Relaxed structures: amorphous Si86B14 oxynitride with 19% N

A learned potential made each cell by melting and quenching, and DFT then relaxed it at 0 K.

A cell of the glass, with its volume free (B5N13O54Si33), relaxed in r2SCAN+rVV10:
105
Lattice="11.5192 0 0 0 11.5192 0 0 0 11.5192" pbc="T T T"
O 5.778 1.855 0.234
Si 8.933 8.753 0.222
Si 0.047 4.636 0.395
N 7.414 8.541 0.74
Si 6.788 7.026 0.844
O 2.38 8.819 0.803
O 0.075 0.774 0.853
O 7.951 3.256 1.029
O 7.828 5.821 1.142
O 7.817 0.67 1.3
O 10.236 4.65 1.31
O 1.427 4.822 1.292
Si 6.93 2.044 1.441
Si 8.659 4.574 1.667
O 0.129 9.834 1.855
O 5.634 6.817 1.988
Si 1.334 8.772 2.052
O 0.803 7.244 2.157
Si 0.034 11.415 2.205
Si 1.67 5.896 2.483
O 3.208 6.451 2.765
O 3.453 1.827 2.88
N 6.23 2.346 2.898
O 1.381 0.247 3.027
O 10.28 0.175 3.147
Si 4.657 7.089 3.19
O 8.657 4.521 3.297
Si 4.756 2.633 3.379
O 2.036 9.113 3.486
O 4.887 8.625 3.711
Si 2.273 1.268 3.849
O 8.921 1.981 3.838
N 1.051 5.187 3.878
B 9.52 0.785 4.102
O 1.319 2.448 4.374
Si 8.962 3.475 4.477
N 4.312 3.71 4.557
B 4.758 4.917 4.624
N 5.161 6.219 4.644
Si 0.611 3.809 4.787
O 3.006 0.555 5.1
Si 2.017 8.913 5.084
O 9.359 0.186 5.329
N 10.466 3.575 5.273
Si 0.823 6.109 5.301
Si 4.957 9.155 5.251
O 10.842 6.756 5.353
O 1.799 7.355 5.433
O 5.263 10.73 5.522
O 7.833 3.781 5.621
B 6.028 6.746 5.729
O 3.445 9.084 5.782
O 1.124 10.039 5.835
Si 4.103 0.162 6.219
N 5.903 8.096 6.221
N 0.905 4.699 6.312
O 6.902 5.893 6.326
B 7.013 4.532 6.378
O 4.944 1.482 6.633
Si 8.748 0.244 6.819
O 9.021 7.894 6.809
Si 10.878 4.169 6.871
Si 10.27 6.907 6.855
O 7.553 1.328 6.967
O 0.788 0.844 7.118
O 8.155 10.324 7.213
Si 1.478 10.89 7.202
N 6.205 3.815 7.343
Si 6.222 2.052 7.406
O 9.931 5.394 7.397
N 3.158 11.131 7.57
O 11.447 7.559 7.765
O 9.849 0.631 7.916
O 10.944 3.002 7.98
Si 5.89 8.315 7.953
Si 8.635 8.974 7.951
Si 11.228 1.42 8.185
O 5.223 9.735 8.306
O 0.783 10.049 8.381
O 5.001 7.115 8.586
O 7.343 8.325 8.674
Si 5.54 3.819 8.879
Si 11.477 8.757 8.885
O 9.89 9.214 8.938
Si 3.952 10.491 8.974
N 5.828 2.205 9.119
O 0.244 1.144 9.685
O 4.657 4.827 9.685
O 3.048 9.484 9.833
O 4.565 0.073 10.009
Si 4.695 6.48 10.046
O 7.237 0.194 10.301
N 0.701 8.145 10.277
Si 5.83 1.016 10.378
O 3.282 7.003 10.614
Si 2.324 8.353 10.747
O 9.511 1.392 10.931
O 0.098 5.839 10.852
B 11.223 7.188 10.938
O 5.947 6.596 11.002
Si 11.107 1.635 11.094
O 0.069 3.167 11.238
Si 8.467 0.227 11.4
N 10.029 7.621 11.439
O 9.263 10.351 11.508

A cell of the glass, with its volume free (B6N12O53Si31), relaxed in r2SCAN+rVV10:
102
Lattice="11.1883 0 0 0 11.1883 0 0 0 11.1883" pbc="T T T"
Si 8.857 1.69 0.035
Si 2.538 6.551 0.012
Si 5.301 10.923 0.052
O 3.839 10.266 0.245
Si 4.476 2.428 0.313
O 7.852 4.721 0.349
N 1.223 5.517 0.32
O 10.368 1.329 0.556
O 2.34 8.097 0.584
O 3.808 5.976 0.804
O 5.536 3.441 0.91
O 6.275 6.558 0.928
O 7.968 9.134 0.976
Si 3.341 9.145 1.308
N 7.923 2.281 1.409
Si 7.076 3.747 1.39
O 10.591 9.77 1.382
Si 1.936 1.515 1.476
O 1.498 3.03 1.601
N 5.915 0.199 1.717
Si 10.551 0.207 1.712
Si 1.159 4.586 1.729
Si 4.891 6.762 1.694
N 3.709 1.568 1.767
O 4.66 8.352 1.778
Si 9.11 9.517 2.046
B 4.767 0.806 2.114
O 10.795 4.557 2.26
N 8.949 0.014 2.423
N 0.912 0.485 2.42
Si 7.504 0.915 2.388
O 2.868 9.949 2.648
O 6.845 4.542 2.769
O 2.168 5.065 2.936
O 4.603 6.16 3.169
O 9.071 8.636 3.373
Si 1.621 10.519 3.534
Si 10.423 5.263 3.638
O 0.022 6.66 3.658
O 6.956 7.275 3.67
O 6.908 1.215 3.85
Si 7.261 5.679 3.832
O 8.868 5.49 3.917
Si 3.237 5.717 3.948
O 0.828 9.196 4.034
Si 7.82 8.466 4.41
Si 0.835 7.67 4.632
O 7.025 9.846 4.68
O 2.018 0.249 4.827
N 2.443 7.029 4.799
O 10.829 4.171 4.856
O 3.918 4.719 5.097
Si 7.138 0.258 5.212
O 6.574 5.266 5.219
O 8.811 0.389 5.342
B 1.384 1.052 5.763
O 8.46 7.839 5.753
Si 5.153 5.413 5.973
O 11.133 7.688 5.992
O 0.089 0.733 6.145
O 4.513 6.91 6.144
B 3.124 7.003 6.098
Si 9.905 4.136 6.164
O 2.001 2.157 6.275
N 6.183 0.788 6.404
Si 9.731 1.026 6.479
O 9.56 5.592 6.597
Si 9.697 7.241 6.595
N 9.398 2.742 6.848
B 5.747 1.797 7.229
O 2.374 6.86 7.211
O 4.403 2.244 7.412
O 5.575 4.871 7.417
Si 2.883 2.694 7.547
O 2.706 4.309 7.789
O 9.019 0.625 7.915
N 6.708 2.579 8.102
O 9.551 7.623 8.093
Si 8.345 2.095 8.245
Si 2.19 5.753 8.376
Si 6.569 4.249 8.527
O 2.144 1.935 8.815
O 8.208 4.635 8.753
O 0.652 5.614 8.829
O 2.95 6.439 9.64
B 9.062 4.005 9.695
Si 9.21 7.73 9.667
O 8.806 9.32 9.679
N 8.836 2.582 9.807
O 5.966 5.005 9.858
O 7.73 7.023 9.982
B 2.394 2.032 10.129
O 10.16 4.485 10.288
Si 11.115 5.81 10.335
O 6.214 9.903 10.416
O 5.121 1.22 10.599
O 3.287 3.025 10.599
N 10.393 7.227 10.66
Si 7.811 9.918 10.734
Si 6.962 5.902 10.806
O 8.093 0.308 10.873
O 1.87 1.166 11.057

A cell of the glass, with its volume free (B5N13O54Si33), relaxed in r2SCAN+rVV10:
105
Lattice="11.1295 0 0 0 11.1295 0 0 0 11.1295" pbc="T T T"
Si 7.359 0.821 0.032
Si 10.318 0.077 0.051
Si 1.952 6.391 0.101
O 7.167 6.508 0.3
Si 5.645 7.162 0.358
Si 4.702 10.262 0.389
O 8.557 4.247 0.625
N 8.761 0.212 0.763
O 7.004 2.208 0.807
O 4.853 5.883 1.009
O 0.304 10.534 0.989
N 3.954 3.159 1.101
N 5.239 8.71 1.16
O 4.076 0.343 1.313
O 2.396 5.498 1.373
Si 7.95 3.215 1.729
Si 3.866 4.786 1.691
Si 4.148 1.76 2.14
Si 8.864 0.506 2.584
N 9.018 2.245 2.613
Si 0.296 10.36 2.625
O 7.08 4.143 2.741
O 0.514 8.769 2.84
O 5.55 1.657 2.936
Si 5.495 8.657 2.888
O 7.016 8.07 3.051
O 4.134 4.517 3.24
O 7.482 0.093 3.345
O 0.627 2.32 3.293
O 10.235 4.422 3.273
O 1.653 10.987 3.299
N 10.104 10.96 3.349
O 3.133 1.9 3.378
Si 10.27 2.81 3.624
O 4.603 7.499 3.605
O 5.226 10.105 3.594
Si 6.002 0.397 3.853
Si 1.734 1.332 3.931
N 8.492 6.3 3.918
Si 7.429 4.95 4.104
O 0.216 6.71 4.117
B 7.739 7.554 4.089
Si 10.094 5.752 4.191
Si 0.889 8.161 4.268
B 3.537 7.184 4.402
O 2.496 8.035 4.361
Si 4.624 4.781 4.75
O 6.057 5.516 4.705
O 10.067 2.591 5.269
O 7.937 3.929 5.267
N 3.547 5.986 5.268
O 7.651 8.184 5.3
O 5.737 0.903 5.384
O 1.696 1.399 5.55
O 0.47 8.992 5.616
O 4.716 3.436 5.677
O 10.215 5.165 5.703
Si 9.363 3.826 6.044
Si 5.113 2.015 6.396
O 2.544 10.261 6.514
Si 2.301 0.708 6.891
Si 3.005 6.076 6.87
N 1.832 7.299 6.92
Si 7.613 7.899 6.886
Si 1.583 8.969 6.858
O 3.76 1.445 7.135
O 8.211 6.456 7.28
O 10.184 10.658 7.295
O 6.097 8.009 7.417
B 8.878 10.336 7.447
O 7.917 0.217 7.485
B 0.92 6.318 7.46
N 6.367 2.227 7.626
N 1.776 5.104 7.59
O 8.485 9.056 7.586
O 9.243 4.05 7.657
O 4.323 6.111 7.833
O 10.777 6.426 7.92
B 7.293 1.211 8.067
Si 9.359 5.658 8.105
N 1.183 0.788 8.267
Si 4.927 7.513 8.396
O 3.722 8.573 8.374
Si 0.132 10.542 8.518
N 1.235 9.265 8.556
O 0.685 3.293 9.127
Si 6.325 2.87 9.238
Si 1.658 4.548 9.162
O 7.472 1.549 9.541
Si 1.03 1.812 9.619
Si 2.659 8.946 9.591
O 9.002 5.753 9.673
O 3.128 4.233 9.834
O 6.824 4.299 9.754
O 10.234 10.4 9.776
O 4.951 2.379 9.862
O 5.398 7.357 9.911
O 0.978 5.547 10.277
O 3.593 10.108 10.342
O 2.436 1.794 10.434
O 10.948 1.486 10.64
Si 3.606 2.873 10.6
Si 7.868 5.242 10.688
N 2.465 7.81 10.787
O 6.127 10.933 10.972

A cell of the glass, with its volume free (B5N13O54Si33), relaxed in r2SCAN+rVV10:
105
Lattice="11.4701 0 0 0 11.4701 0 0 0 11.4701" pbc="T T T"
O 5.057 3.868 0.028
O 9.093 2.81 0.259
O 4.532 0.735 0.899
Si 10.03 3.891 1.007
B 1.843 5.821 1.018
O 8.852 9.934 1.335
Si 9.919 11.182 1.319
O 2.236 7.078 1.431
Si 5.073 4.247 1.603
O 4.793 7.675 1.821
O 9.138 4.941 1.871
O 11.045 3.102 2.014
O 6.519 4.841 1.991
O 1.281 4.999 1.989
O 5.561 10.132 2.027
O 11.289 10.604 2.023
O 3.955 5.3 2.115
Si 5.219 0.21 2.256
O 9.278 0.797 2.323
Si 3.533 6.847 2.353
O 7.303 8.093 2.425
O 4.727 2.927 2.452
O 6.638 0.872 2.552
Si 5.779 8.662 2.602
O 2.11 2.532 2.748
Si 8.581 9.055 2.69
Si 0.909 3.627 2.756
Si 7.876 4.495 2.788
O 8.008 2.936 3.048
O 10.083 8.54 3.147
Si 8.039 1.356 3.17
O 4.035 0.601 3.332
Si 3.588 2.191 3.334
Si 11.133 9.788 3.429
O 3.123 7.233 3.893
O 8.045 9.928 3.962
O 5.219 8.728 4.126
O 1.099 9.395 4.105
O 0.548 3.919 4.322
O 7.891 5.11 4.283
O 10.418 10.768 4.516
N 8.284 0.957 4.823
Si 3.933 8.159 4.937
N 3.758 2.641 4.96
O 5.349 4.733 4.959
Si 8.874 10.852 5.031
O 5.987 1.096 5.449
Si 6.812 5.392 5.447
B 4.647 3.68 5.531
O 6.985 7.009 5.558
B 7.278 1.505 5.711
Si 1.483 9.601 5.682
Si 0.31 3.911 5.899
N 3.158 9.423 5.867
Si 4.575 1.592 6.122
O 4.53 7.284 6.159
O 0.758 5.367 6.435
Si 6.017 7.811 6.558
N 5.993 9.572 6.623
O 7.577 2.406 6.695
N 11.122 2.747 6.742
N 8.803 10.275 6.658
N 4.958 3.131 6.836
N 0.358 9.769 6.775
O 4.033 0.259 6.908
O 7.037 4.83 6.966
Si 4.337 10.1 7.093
Si 6.504 3.379 7.486
Si 7.308 10.327 7.534
Si 10.408 10.296 7.451
O 6.814 0.346 8.001
O 10.505 0.332 7.964
Si 0.773 5.913 8
Si 11.134 1.823 8.119
O 6.28 7.278 8.077
O 2.221 6.697 8.417
N 10.888 6.78 8.362
O 1.208 1.606 8.635
B 10.555 8 8.572
O 10.159 9.23 8.732
N 4.448 9.417 8.682
N 1.182 4.567 8.99
Si 5.98 8.538 9.031
O 7.313 9.479 8.952
N 6.197 2.925 9.132
Si 6.543 1.208 9.379
O 10.205 2.318 9.411
O 4.178 5.073 9.355
Si 2.615 5.532 9.519
O 3.491 2.671 9.666
Si 2.071 1.93 9.943
Si 4.767 3.635 9.916
O 5.235 0.49 9.994
B 4.339 9.21 10.129
O 7.899 1.072 10.236
O 5.327 8.254 10.489
O 2.538 0.56 10.631
Si 9.363 1.649 10.627
Si 0.772 4.307 10.616
Si 4.023 0.091 11.004
O 1.17 2.772 11.008
N 2.015 5.404 11.146
O 3.796 9.958 11.097
O 10.149 0.397 11.347
O 10.841 4.691 11.318

A cell of the glass, with its volume free (B5N13O52Si32), relaxed in r2SCAN+rVV10:
102
Lattice="11.2011 0 0 0 11.2011 0 0 0 11.2011" pbc="T T T"
Si 5.443 5.406 0.126
O 3.981 4.775 0.35
O 1.805 3.366 0.432
O 8.751 10.187 0.42
Si 1.679 1.827 0.938
O 9.871 3.528 1.041
O 0.975 6.878 0.964
O 0.183 1.467 1.453
O 6.063 5.7 1.555
Si 6.026 10.263 1.604
N 4.781 8.999 1.652
O 5.955 0.702 1.767
Si 10.073 2.244 2.043
Si 8.848 10.605 2.027
N 8.709 1.143 2.129
O 2.774 1.49 2.097
O 6.88 3.297 2.34
Si 7.09 1.673 2.516
Si 1.24 6.775 2.539
O 7.383 9.924 2.468
Si 6.475 4.797 2.822
O 2.772 7.332 2.755
O 10.159 10.054 2.813
O 1.075 5.246 3.02
O 0.047 7.683 3.115
Si 3.977 8.351 3.122
N 10.473 2.976 3.484
O 7.417 5.893 3.634
Si 2.632 1.6 3.719
Si 0.623 3.997 3.927
O 5.254 4.997 3.936
Si 10.844 9.001 3.937
O 1.886 2.989 4.014
O 5.171 7.655 3.991
O 3.353 9.606 3.957
O 6.887 1.413 4.091
O 1.886 0.251 4.24
B 2.121 10.104 4.406
O 4.019 1.737 4.546
Si 6.046 6.364 4.472
O 9.579 8.721 4.902
N 1.052 9.281 4.955
Si 9.939 3.057 5.096
O 8.351 3.385 5.205
Si 7.174 2.305 5.407
N 11.077 4.25 5.447
O 5.867 3.166 5.781
O 10.108 1.641 5.904
Si 4.46 2.392 5.957
N 1.242 6.515 6.023
O 6.461 6.551 6.004
Si 1.148 8.103 6.38
Si 9.515 8.942 6.503
N 7.52 1.137 6.6
O 3.384 3.351 6.642
Si 0.419 5.276 6.703
B 6.855 7.438 6.935
O 9.483 10.501 6.949
Si 9.185 0.849 6.954
O 4.838 1.201 7.013
N 7.959 8.406 6.967
O 10.898 8.428 7.16
O 2.399 8.525 7.43
O 10.273 5.568 7.641
Si 6.251 0.777 7.671
O 1.227 4.271 7.75
Si 2.459 3.306 7.967
N 6.095 7.736 8.169
N 6.052 10.392 8.229
O 2.049 1.761 8.274
O 7.706 3.602 8.333
Si 7.127 9.078 8.292
O 9.342 1.446 8.462
O 5.655 5.47 8.542
O 1.96 10.522 8.868
B 5.589 6.776 9.042
Si 2.493 9.013 8.974
O 6.69 1.441 9.126
Si 8.101 2.235 9.14
Si 7.033 4.832 9.116
Si 9.81 5.63 9.167
O 8.204 5.964 9.219
O 3.277 3.66 9.335
Si 2.532 0.712 9.393
O 4.178 0.633 9.629
O 8.125 9.279 9.567
Si 5.081 10.497 9.63
N 4.022 9.181 9.875
O 10.004 4.214 9.958
O 10.61 6.738 10.026
O 1.587 8.155 9.971
O 1.822 5.572 10.16
N 5.335 6.938 10.51
O 6.515 4.413 10.605
Si 0.918 6.836 10.582
O 8.527 2.499 10.665
Si 2.692 4.334 10.684
B 7.78 9.81 10.755
O 1.943 0.908 10.864
B 9.482 3.447 10.955
N 6.245 9.932 11.035
Si 4.944 8.488 11.152
